Relaxed surfaces of RhTe3 (P21/c)

Miller indices refer to the conventional cell with roughly a = 13.1 Å, b = 6.5 Å, c = 19.5 Å, beta = 132.4°. A slab's termination, or an adsorbate's site, needn't be the most stable one. Unless it was free, the lattice is the bulk crystal's, which may come from another functional.

A (10-1) slab (12 Rh and 36 Te atoms), relaxed in r2SCAN+rVV10:
48
Lattice="6.4802 0 0 0 14.4419 0 0 0 26.9514" pbc="T T F"
Te 4.002 8.754 7.327
Te 2.227 10.855 7.447
Te 1.378 1.694 7.753
Te 3.743 0.11 7.971
Te 0.774 8.037 8.729
Te 5.566 5.743 8.951
Rh 3.195 6.94 8.978
Te 5.487 11.174 9.185
Rh 3.211 2.334 9.393
Te 0.697 13.47 9.444
Rh 3.111 12.376 9.47
Te 5.699 2.483 10.131
Te 2.364 4.695 10.195
Rh 6.379 9.335 10.925
Te 3.978 8.234 11.005
Te 2.283 10.493 11.157
Rh 6.377 4.833 11.327
Rh 6.458 0.34 11.561
Te 2.4 1.436 11.646
Te 4.059 13.592 11.628
Te 0.72 7.18 12.267
Te 4.026 4.925 12.46
Te 5.644 10.641 13.221
Te 0.851 12.924 13.221
Te 5.63 1.596 13.73
Te 0.836 3.88 13.73
Te 2.454 9.596 14.492
Te 5.76 7.34 14.685
Te 2.421 0.928 15.323
Te 4.08 13.085 15.306
Rh 0.022 14.18 15.39
Rh 0.103 9.687 15.624
Te 4.197 4.028 15.794
Te 2.502 6.287 15.946
Rh 0.101 5.185 16.027
Te 4.116 9.825 16.757
Te 0.781 12.037 16.82
Te 5.783 1.05 17.508
Rh 3.369 2.145 17.481
Rh 3.269 12.186 17.558
Te 0.993 3.347 17.767
Rh 3.286 7.58 17.973
Te 0.914 8.778 18.001
Te 5.706 6.483 18.222
Te 2.738 14.411 18.98
Te 5.103 12.826 19.199
Te 4.253 3.665 19.505
Te 2.478 5.766 19.625

A (10-2) slab (24 Rh and 72 Te atoms), relaxed in r2SCAN+rVV10:
96
Lattice="6.4802 0 0 0 19.4374 0 0 0 32.7013" pbc="T T F"
Te 5.48 2.744 7.272
Te 4.24 12.462 7.272
Te 2.201 1.331 7.42
Te 1.039 11.05 7.42
Te 3.992 6.136 7.87
Te 5.729 15.855 7.87
Rh 3.13 3.699 8.06
Rh 0.11 13.417 8.06
Rh 6.367 0.618 8.523
Te 0.728 4.677 8.492
Te 5.648 9.256 8.467
Rh 3.353 10.337 8.523
Te 2.513 14.395 8.492
Te 4.072 18.975 8.467
Te 2.419 7.928 9.365
Te 0.822 17.647 9.365
Te 4.03 3.296 10.375
Te 5.691 13.015 10.375
Te 0.846 1.706 10.639
Te 2.394 11.425 10.639
Rh 6.436 4.185 11.015
Te 5.57 6.719 10.964
Rh 3.285 13.903 11.015
Te 4.151 16.438 10.964
Te 2.334 4.938 11.929
Rh 3.198 7.428 11.921
Te 0.906 14.657 11.929
Rh 0.042 17.147 11.921
Te 5.713 0.212 12.404
Te 4.007 9.93 12.404
Te 0.766 8.3 12.61
Te 2.474 18.019 12.61
Te 5.651 3.646 13.591
Te 4.069 13.364 13.591
Te 2.382 2.048 13.856
Te 0.858 11.767 13.856
Te 4.055 6.89 14.378
Te 5.665 16.608 14.378
Rh 0.041 1.254 14.711
Rh 3.199 10.973 14.711
Te 0.849 5.337 15.135
Rh 6.455 7.818 15.097
Te 2.391 15.056 15.135
Rh 3.266 17.536 15.097
Te 4.033 0.606 15.578
Te 5.687 10.325 15.578
Te 2.398 8.681 15.792
Te 0.842 18.4 15.792
Te 4.082 3.898 16.909
Te 5.638 13.616 16.909
Te 0.793 2.254 17.123
Te 2.447 11.972 17.123
Rh 0.026 4.761 17.605
Te 5.631 7.241 17.566
Rh 3.215 14.48 17.605
Te 4.089 16.96 17.566
Rh 3.281 1.606 17.99
Rh 6.439 11.325 17.99
Te 2.425 5.689 18.324
Te 0.815 15.408 18.324
Te 5.622 0.812 18.845
Te 4.098 10.531 18.845
Te 0.829 8.933 19.111
Te 2.411 18.652 19.111
Te 5.714 4.278 20.092
Te 4.006 13.997 20.092
Te 2.473 2.648 20.297
Te 0.767 12.367 20.297
Rh 3.282 5.15 20.78
Te 4.146 7.64 20.772
Rh 6.438 14.869 20.78
Te 5.574 17.359 20.772
Te 0.91 5.86 21.737
Rh 0.044 8.394 21.686
Te 2.33 15.578 21.737
Rh 3.196 18.113 21.686
Te 4.086 1.154 22.063
Te 5.635 10.873 22.063
Te 2.451 9.283 22.326
Te 0.789 19.001 22.326
Te 4.062 4.65 23.337
Te 5.659 14.369 23.337
Rh 3.127 2.242 24.178
Te 0.832 3.323 24.235
Te 5.753 7.902 24.209
Rh 0.113 11.96 24.178
Te 2.408 13.041 24.235
Te 3.968 17.621 24.209
Rh 3.35 8.88 24.641
Rh 6.37 18.599 24.641
Te 2.489 6.442 24.832
Te 0.751 16.161 24.832
Te 5.441 1.529 25.281
Te 4.279 11.248 25.281
Te 2.24 0.116 25.429
Te 1 9.835 25.429

A (001) slab (12 Rh and 36 Te atoms), relaxed in r2SCAN+rVV10:
48
Lattice="6.4802 0 0 0 13.0961 0 0 0 28.3662" pbc="T T F"
Te 5.812 6.412 7.141
Te 2.122 4.771 7.371
Te 2.337 7.894 7.45
Te 4.26 9.882 8.142
Rh 0.082 8.649 8.401
Rh 6.465 4.315 8.676
Te 3.944 0.332 8.967
Te 0.94 11.063 9.08
Te 3.992 4.044 9.396
Te 0.769 2.005 9.609
Rh 3.34 11.151 10.283
Te 5.626 7.751 10.602
Te 0.793 5.465 10.761
Rh 3.147 2.006 10.874
Te 5.739 11.303 11.376
Te 2.468 9.018 11.557
Te 5.599 2.079 11.922
Te 2.414 12.867 12.04
Rh 0.043 9.099 12.676
Rh 6.407 4.412 12.992
Te 4.073 5.566 12.976
Te 2.399 3.325 13.055
Te 4.149 8.913 13.818
Te 0.843 6.832 14.022
Te 4.083 12.855 14.344
Te 0.909 10.775 14.548
Te 5.639 3.267 15.312
Te 0.833 1.026 15.391
Rh 3.167 2.179 15.374
Rh 3.283 10.589 15.69
Te 5.654 6.82 16.326
Te 2.359 4.513 16.444
Te 5.708 10.67 16.809
Te 2.499 8.384 16.99
Rh 6.387 4.586 17.492
Te 4.033 1.126 17.605
Te 2.386 11.937 17.764
Rh 0.1 8.536 18.084
Te 4.01 4.586 18.757
Te 0.752 2.548 18.97
Te 4.181 8.624 19.286
Te 0.703 6.259 19.399
Rh 3.225 2.276 19.69
Rh 3.322 11.039 19.965
Te 1.02 9.805 20.224
Te 5.577 11.793 20.916
Te 5.362 1.82 20.995
Te 2.572 0.179 21.226

A (11-1) slab (24 Rh and 72 Te atoms), relaxed in r2SCAN+rVV10:
96
Lattice="14.4419 0 0 0.0784 14.6115 0 0 0 25.718" pbc="T T F"
Te 13.588 5.033 7.239
Te 3.342 11.606 7.345
Te 7.53 11.118 7.437
Te 8.985 8.59 7.51
Te 7.904 4.839 7.793
Te 11.836 11.229 7.903
Te 11.868 13.976 8.272
Te 1.435 5.761 8.623
Te 0.013 2.169 8.693
Te 1.149 12.646 8.712
Te 6.257 13.43 8.687
Te 10.49 5.523 8.829
Te 4.66 4.638 9.046
Te 4.01 8.565 8.969
Rh 5.293 10.957 9.049
Te 8.64 1.337 9.126
Rh 12.368 3.677 9.119
Rh 14.061 10.521 9.15
Rh 2.355 3.32 9.244
Te 13.001 8.088 9.23
Rh 9.503 10.52 9.187
Te 3.355 0.859 9.33
Rh 6.871 3.217 9.472
Te 7.323 7.251 9.706
Te 1.605 9.295 10.387
Te 10.997 1.96 10.605
Te 7.267 10.071 10.573
Te 9.656 12.713 10.704
Rh 4.881 6.707 10.835
Rh 0.398 6.973 10.804
Te 10.747 8.784 10.825
Rh 7.544 14.293 10.834
Te 5.611 1.53 10.948
Rh 12.026 14.022 10.882
Rh 2.129 13.706 10.973
Te 14.307 0.603 11.06
Te 13.593 4.684 11.146
Rh 9.439 6.463 11.105
Te 3.965 11.837 11.094
Te 13.008 11.6 11.196
Te 8.22 4.132 11.45
Te 2.318 3.376 11.745
Te 2.562 6.167 12.111
Te 4.864 8.758 12.4
Te 6.226 12.752 12.503
Te 5.854 5.029 12.673
Te 11.318 5.428 12.671
Te 0.843 12.183 12.775
Te 13.677 8.176 12.943
Te 3.124 0.32 13.047
Te 8.588 0.719 13.045
Te 8.294 7.607 13.215
Te 9.657 11.602 13.318
Te 11.958 14.192 13.607
Te 12.124 2.372 13.973
Te 6.222 1.616 14.268
Te 1.512 8.76 14.522
Te 0.849 1.064 14.572
Te 10.556 8.522 14.624
Rh 5.082 13.897 14.613
Te 0.135 5.145 14.658
Rh 12.391 6.654 14.745
Te 8.831 4.218 14.77
Rh 2.495 6.337 14.836
Rh 6.977 6.067 14.884
Te 3.774 11.575 14.893
Rh 14.122 13.387 14.914
Rh 9.639 13.653 14.883
Te 4.864 7.647 15.014
Te 3.445 3.788 15.113
Te 7.253 10.288 15.145
Te 12.915 11.064 15.331
Te 7.198 13.108 16.012
Rh 7.571 2.531 16.246
Te 11.087 4.889 16.388
Rh 12.086 2.428 16.474
Rh 5.017 9.84 16.531
Te 1.519 12.271 16.488
Rh 2.073 2.071 16.599
Te 5.802 4.411 16.592
Rh 0.459 9.838 16.568
Te 9.781 1.11 16.672
Rh 9.228 9.402 16.669
Te 10.511 11.794 16.749
Te 3.952 0.225 16.889
Te 14.429 3.579 17.025
Te 8.264 6.93 17.031
Te 13.371 7.714 17.006
Te 13.086 14.599 17.095
Te 2.652 6.384 17.446
Te 2.684 9.13 17.815
Te 6.538 0.909 17.925
Te 5.535 11.769 18.208
Te 6.99 9.242 18.281
Te 11.178 8.754 18.373
Te 0.854 0.715 18.479

A (100) slab (24 Rh and 72 Te atoms), relaxed in r2SCAN+rVV10 with the first 44 atoms held:
96
Lattice="6.4802 0 0 0 19.5536 0 0 0 32.1442" pbc="T T F"
Te 4.172 8.955 11.948
Te 5.549 18.732 11.948
Te 5.635 5.729 12.035
Te 4.085 15.506 12.035
Te 4.024 2.506 12.066
Te 5.696 12.283 12.066
Te 0.845 3.1 13.693
Te 2.456 6.323 13.662
Te 2.395 12.877 13.693
Te 0.784 16.1 13.662
Te 0.931 9.651 13.78
Te 2.309 19.428 13.78
Rh 0.048 5.51 14.507
Rh 3.322 8.708 14.454
Rh 3.192 15.287 14.507
Rh 6.399 18.485 14.454
Te 5.633 1.416 15.243
Te 4.087 11.193 15.243
Te 4.107 4.728 15.302
Te 5.742 7.919 15.252
Te 5.613 14.505 15.302
Te 3.978 17.696 15.252
Te 2.406 1.506 16.842
Te 0.834 11.283 16.842
Te 2.479 7.982 16.865
Te 0.762 17.759 16.865
Te 0.814 4.789 16.958
Te 2.426 14.566 16.958
Rh 0.066 2.285 17.71
Rh 3.307 5.597 17.691
Rh 3.174 12.062 17.71
Rh 6.414 15.373 17.691
Te 4.054 3.093 18.443
Te 5.667 12.869 18.443
Te 4.002 9.676 18.535
Te 5.719 19.453 18.535
Te 5.646 6.376 18.558
Te 4.074 16.152 18.558
Te 0.867 3.154 20.099
Te 0.738 9.739 20.149
Te 2.373 12.93 20.099
Te 2.502 19.516 20.149
Te 2.393 6.466 20.158
Te 0.847 16.242 20.158
Te 0.885 2.331 7.325
Te 2.364 5.561 7.295
Te 0.856 8.822 7.278
Te 2.355 12.108 7.325
Te 0.876 15.338 7.295
Te 2.384 18.599 7.278
Rh 3.118 3.26 8.242
Rh 0.004 6.53 8.196
Rh 0.122 13.037 8.242
Rh 3.236 16.307 8.196
Te 4.087 7.483 8.353
Te 5.634 17.26 8.353
Te 5.638 4.062 8.731
Te 4.083 13.839 8.731
Te 3.961 0.8 8.795
Te 5.759 10.577 8.795
Te 0.725 0.919 10.468
Te 2.361 4.172 10.512
Te 0.849 7.441 10.46
Te 2.515 10.696 10.468
Te 0.879 13.949 10.512
Te 2.391 17.217 10.46
Rh 6.432 3.334 11.222
Rh 3.289 13.111 11.222
Rh 3.153 0.124 11.256
Rh 0.087 9.901 11.256
Rh 3.282 2.372 20.897
Rh 3.178 8.945 20.949
Rh 6.439 12.149 20.897
Rh 0.062 18.722 20.949
Te 5.544 7.92 21.51
Te 4.176 17.697 21.51
Te 4.104 4.741 21.67
Te 5.616 14.518 21.67
Te 5.681 1.544 21.775
Te 4.04 11.321 21.775
Te 2.376 2.143 23.411
Te 0.864 11.92 23.411
Te 2.318 8.689 23.477
Te 0.922 18.465 23.477
Rh 6.391 7.74 23.872
Rh 3.329 17.517 23.872
Rh 3.319 4.511 24.066
Rh 6.401 14.288 24.066
Te 0.897 5.423 24.318
Te 2.343 15.199 24.318
Te 4.167 0.324 24.544
Te 5.553 10.1 24.544
Te 4.085 6.888 24.791
Te 5.635 16.665 24.791
Te 5.484 3.515 24.997
Te 4.236 13.291 24.997
